Relaxed crystal structures

AsSeS (C2/m), relaxed in optB86b-vdW:
{"group": "C2/m", "cell": {"a": 10.513, "b": 3.792, "c": 8.642, "beta": 128.65}, "sites": [["As", "4i", 0.2315, 0, 0.1699], ["Se", "4i", 0.4389, 0, 0.129], ["S", "4i", 0.1222, 0, 0.5617]]}

As4Se3S3 (P31m), relaxed in optB86b-vdW:
{"group": "P31m", "cell": {"a": 6.267, "c": 7.528}, "sites": [["S", "3c", 0.3599, 0, 0], ["As", "2b", "1/3", "2/3", 0.158], ["Se", "3c", 0.6708, 0, 0.4939], ["As", "2b", "1/3", "2/3", 0.6624]]}

As2TeS2 (Cm), relaxed in optB86b-vdW:
{"group": "Cm", "cell": {"a": 6.198, "b": 11.801, "c": 4.192, "beta": 121.55}, "sites": [["As", "4b", 0.6815, 0.1741, 0.5], ["S", "4b", 0.7457, 0.3221, 0.1773], ["Te", "2a", 0.7565, 0, 0.1558]]}

AsTeS (P-1), relaxed in optB86b-vdW:
{"group": "P-1", "cell": {"a": 3.217, "b": 3.974, "c": 12.801, "alpha": 92.76, "beta": 83.13, "gamma": 90.01}, "sites": [["As", "2i", 0.3386, 0.4734, 0.8139], ["Te", "2i", 0.431, 0.7518, 0.622], ["S", "2i", 0.2012, 0.2077, 0.1025]]}

W3As4Se12 (P31m), relaxed in optB86b-vdW:
{"group": "P31m", "cell": {"a": 5.964, "c": 14.847}, "sites": [["Se", "3c", 0.3226, 0, 0], ["As", "2b", "1/3", "2/3", 0.0874], ["Se", "3c", 0.679, 0, 0.2783], ["As", "2b", "1/3", "2/3", 0.3659], ["Se", "3c", 0.668, 0, 0.5671], ["W", "3c", 0.3338, 0, 0.6769], ["Se", "3c", 0.6669, 0, 0.7874]]}

AsTeSe (Pm), relaxed in optB86b-vdW:
{"group": "Pm", "cell": {"a": 4.208, "b": 6.848, "c": 6.573, "beta": 111.26}, "sites": [["As", "2c", 0, 0.2452, 0], ["Se", "1a", 0.4139, 0, 0.2142], ["Se", "1b", 0.418, 0.5, 0.1776], ["Te", "2c", 0.1465, 0.2041, 0.6329]]}

AsTeSe (P1), relaxed in optB86b-vdW:
{"group": "P1", "cell": {"a": 4.155, "b": 6.406, "c": 6.923, "alpha": 71.65, "beta": 85.66, "gamma": 78.63}, "sites": [["As", "1a", 0, 0, 0], ["As", "1a", 0.4874, 0.5163, 0.991], ["Te", "1a", 0.0739, 0.324, 0.3095], ["Te", "1a", 0.6738, 0.7292, 0.3191], ["Se", "1a", 0.0504, 0.7785, 0.7635], ["Se", "1a", 0.549, 0.2547, 0.7858]]}

As2TeS2 (Cmc21), relaxed in optB86b-vdW:
{"group": "Cmc2_1", "cell": {"a": 11.446, "b": 6.172, "c": 7.551}, "sites": [["As", "8b", 0.1738, 0.499, 0.25], ["S", "8b", 0.3216, 0.3165, 0.0902], ["Te", "4a", 0, 0.3075, 0.0737]]}

As2TeS2 (C2/c), relaxed in optB86b-vdW:
{"group": "C2/c", "cell": {"a": 11.771, "b": 4.183, "c": 13.03, "beta": 126.34}, "sites": [["As", "8f", 0.0757, 0.1522, 0.1419], ["S", "8f", 0.8587, 0.2132, 0.9493], ["Te", "4e", 0, 0.7333, 0.25]]}

As2TeS2 (Cc), relaxed in optB86b-vdW:
{"group": "Cc", "cell": {"a": 11.814, "b": 6.075, "c": 8.457, "beta": 114.8}, "sites": [["As", "4a", 0.257, 0.2811, 0.25], ["As", "4a", 0.9141, 0.3018, 0.2466], ["S", "4a", 0.3322, 0.102, 0.0723], ["S", "4a", 0.7258, 0.1145, 0.1133], ["Te", "4a", 0.0228, 0.1354, 0.0539]]}

As2TeSeS (Cc), relaxed in optB86b-vdW:
{"group": "Cc", "cell": {"a": 11.795, "b": 6.275, "c": 8.628, "beta": 115.71}, "sites": [["As", "4a", 0.256, 0.283, 0.25], ["As", "4a", 0.9132, 0.2776, 0.2454], ["Se", "4a", 0.3383, 0.0955, 0.0693], ["S", "4a", 0.7229, 0.1012, 0.1051], ["Te", "4a", 0.026, 0.119, 0.0619]]}

As2TeSeS (Cc), relaxed in r2SCAN+rVV10:
{"group": "Cc", "cell": {"a": 11.712, "b": 6.229, "c": 8.852, "beta": 114.38}, "sites": [["As", "4a", 0.256, 0.2846, 0.25], ["As", "4a", 0.9148, 0.2799, 0.2449], ["Se", "4a", 0.3442, 0.0992, 0.0813], ["S", "4a", 0.728, 0.1022, 0.1125], ["Te", "4a", 0.0309, 0.1311, 0.067]]}

As2TeSeS (P21/m), relaxed in optB86b-vdW:
{"group": "P2_1/m", "cell": {"a": 10.923, "b": 3.842, "c": 12.672, "beta": 99.93}, "sites": [["As", "2e", 0.0138, 0.25, 0.1306], ["As", "2e", 0.0302, 0.25, 0.6374], ["As", "2e", 0.3491, 0.25, 0.7258], ["As", "2e", 0.3821, 0.25, 0.2296], ["Te", "2e", 0.7531, 0.25, 0.4227], ["Te", "2e", 0.8268, 0.25, 0.93], ["Se", "2e", 0.1218, 0.25, 0.3333], ["Se", "2e", 0.5408, 0.25, 0.6347], ["S", "2e", 0.1341, 0.25, 0.8078], ["S", "2e", 0.537, 0.25, 0.1394]]}

As2TeSeS (P21/c), relaxed in optB86b-vdW:
{"group": "P2_1/n", "cell": {"a": 12.469, "b": 9.764, "c": 4.22, "beta": 89.73}, "sites": [["As", "4e", 0.2764, 0.1915, 0.8722], ["As", "4e", 0.4889, 0.3305, 0.383], ["S", "4e", 0.4079, 0.1289, 0.5089], ["Se", "4e", 0.3478, 0.416, 0.0134], ["Te", "4e", 0.1267, 0.3108, 0.5065]]}

As2TeSeS (P21/c), relaxed in r2SCAN+rVV10:
{"group": "P2_1/n", "cell": {"a": 12.421, "b": 9.905, "c": 4.4, "beta": 90.91}, "sites": [["As", "4e", 0.2615, 0.1871, 0.8718], ["As", "4e", 0.4681, 0.331, 0.3432], ["Se", "4e", 0.3987, 0.1191, 0.5146], ["S", "4e", 0.3338, 0.3902, 0.0066], ["Te", "4e", 0.1131, 0.2985, 0.5097]]}
